Relaxed structures from a DFT study of the gas-phase abstraction SiF4 + CH3 → SiF3 + CH3F

They can include metastable forms and fragments. Learned potentials proposed many of the starting structures.

A free molecule (3 F and 1 Si atoms, doublet), relaxed in ωB97X-D3(BJ):
4
pbc="F F F"
F -1.271 0.683 0.368
Si 0.192 0.067 0.375
F 0.07 -1.486 0.068
F 1.009 0.736 -0.811
